Relaxed crystal structures

ScTi3C4 (Pm-3m), relaxed in r2SCAN:
{"group": "Pm-3m", "cell": {"a": 4.404}, "sites": [["Sc", "1a", 0, 0, 0], ["Ti", "3c", 0, 0.5, 0.5], ["C", "1b", 0.5, 0.5, 0.5], ["C", "3d", 0.5, 0, 0]]}

ScTi3C4 (R-3m), relaxed in r2SCAN:
{"group": "R-3m", "cell": {"a": 3.11, "c": 30.687}, "sites": [["Sc", "3a", 0, 0, 0], ["Ti", "3b", 0, 0, 0.5], ["Ti", "6c", 0, 0, 0.2484], ["C", "6c", 0, 0, 0.38], ["C", "6c", 0, 0, 0.1267]]}

Ti4C3N (Pm-3m), relaxed in r2SCAN:
{"group": "Pm-3m", "cell": {"a": 4.301}, "sites": [["Ti", "1a", 0, 0, 0], ["Ti", "3c", 0, 0.5, 0.5], ["N", "1b", 0.5, 0.5, 0.5], ["C", "3d", 0.5, 0, 0]]}

ScTi2VC4 (R-3m), relaxed in r2SCAN:
{"group": "R-3m", "cell": {"a": 3.076, "c": 30.299}, "sites": [["Sc", "3a", 0, 0, 0], ["V", "3b", 0, 0, 0.5], ["Ti", "6c", 0, 0, 0.2476], ["C", "6c", 0, 0, 0.3809], ["C", "6c", 0, 0, 0.1289]]}

ScVC2 (R-3m), relaxed in r2SCAN:
{"group": "R-3m", "cell": {"a": 3.064, "c": 15.414}, "sites": [["Sc", "3a", 0, 0, 0], ["V", "3b", 0, 0, 0.5], ["C", "6c", 0, 0, 0.2406]]}

ZrTiC2 (R-3m), relaxed in r2SCAN:
{"group": "R-3m", "cell": {"a": 3.209, "c": 15.635}, "sites": [["Ti", "3a", 0, 0, 0], ["Zr", "3b", 0, 0, 0.5], ["C", "6c", 0, 0, 0.2552]]}

ScTiCN (R3m), relaxed in r2SCAN:
{"group": "R3m", "cell": {"a": 3.116, "c": 15.428}, "sites": [["Ti", "3a", 0, 0, 0], ["Sc", "3a", 0, 0, 0.5003], ["C", "3a", 0, 0, 0.7414], ["N", "3a", 0, 0, 0.2523]]}

Ti2B2C (R-3m), relaxed in r2SCAN:
{"group": "R-3m", "cell": {"a": 3.042, "c": 17.199}, "sites": [["Ti", "6c", 0, 0, 0.4029], ["B", "6c", 0, 0, 0.1686], ["C", "3a", 0, 0, 0]]}

Ti3B2C2 (R-3m), relaxed in r2SCAN:
{"group": "R-3m", "cell": {"a": 3.052, "c": 24.646}, "sites": [["Ti", "3a", 0, 0, 0], ["Ti", "6c", 0, 0, 0.4318], ["B", "6c", 0, 0, 0.1651], ["C", "6c", 0, 0, 0.2824]]}

Ti2B2N (R-3m), relaxed in r2SCAN:
{"group": "R-3m", "cell": {"a": 2.99, "c": 17.32}, "sites": [["Ti", "6c", 0, 0, 0.4054], ["B", "6c", 0, 0, 0.1699], ["N", "3a", 0, 0, 0]]}

Ti2B2C (P-6m2), relaxed in r2SCAN:
{"group": "P-6m2", "cell": {"a": 3.026, "c": 5.975}, "sites": [["Ti", "2g", 0, 0, 0.2216], ["C", "1c", "1/3", "2/3", 0], ["B", "1d", "1/3", "2/3", 0.5], ["B", "1f", "2/3", "1/3", 0.5]]}

Ti3VC4 (Pm-3m), relaxed in r2SCAN:
{"group": "Pm-3m", "cell": {"a": 4.279}, "sites": [["V", "1a", 0, 0, 0], ["Ti", "3c", 0, 0.5, 0.5], ["C", "1b", 0.5, 0.5, 0.5], ["C", "3d", 0.5, 0, 0]]}

Ti4C3N (I4/mmm), relaxed in r2SCAN:
{"group": "I4/mmm", "cell": {"a": 4.301, "c": 8.604}, "sites": [["Ti", "4c", 0, 0.5, 0], ["Ti", "4e", 0, 0, 0.2502], ["N", "2a", 0, 0, 0], ["C", "2b", 0, 0, 0.5], ["C", "4d", 0, 0.5, 0.25]]}

Ti4C3N (Cmmm), relaxed in r2SCAN:
{"group": "Cmmm", "cell": {"a": 8.601, "b": 6.089, "c": 3.041}, "sites": [["Ti", "4g", 0.2495, 0, 0], ["Ti", "4j", 0, 0.2514, 0.5], ["N", "2a", 0, 0, 0], ["C", "2b", 0.5, 0, 0], ["C", "4f", 0.25, 0.25, 0.5]]}
